Relaxed crystal structures

MgZn(CN2)2 (I212121), relaxed in r2SCAN+rVV10:
{"group": "I2_12_12_1", "cell": {"a": 8.667, "b": 8.785, "c": 5.531}, "sites": [["Zn", "4a", 0.0487, 0, 0.25], ["Mg", "4b", 0.25, 0.7021, 0], ["C", "4a", 0.5604, 0, 0.25], ["C", "4b", 0.25, 0.181, 0], ["N", "8d", 0.0652, 0.4439, 0.5476], ["N", "8d", 0.192, 0.1789, 0.2012]]}
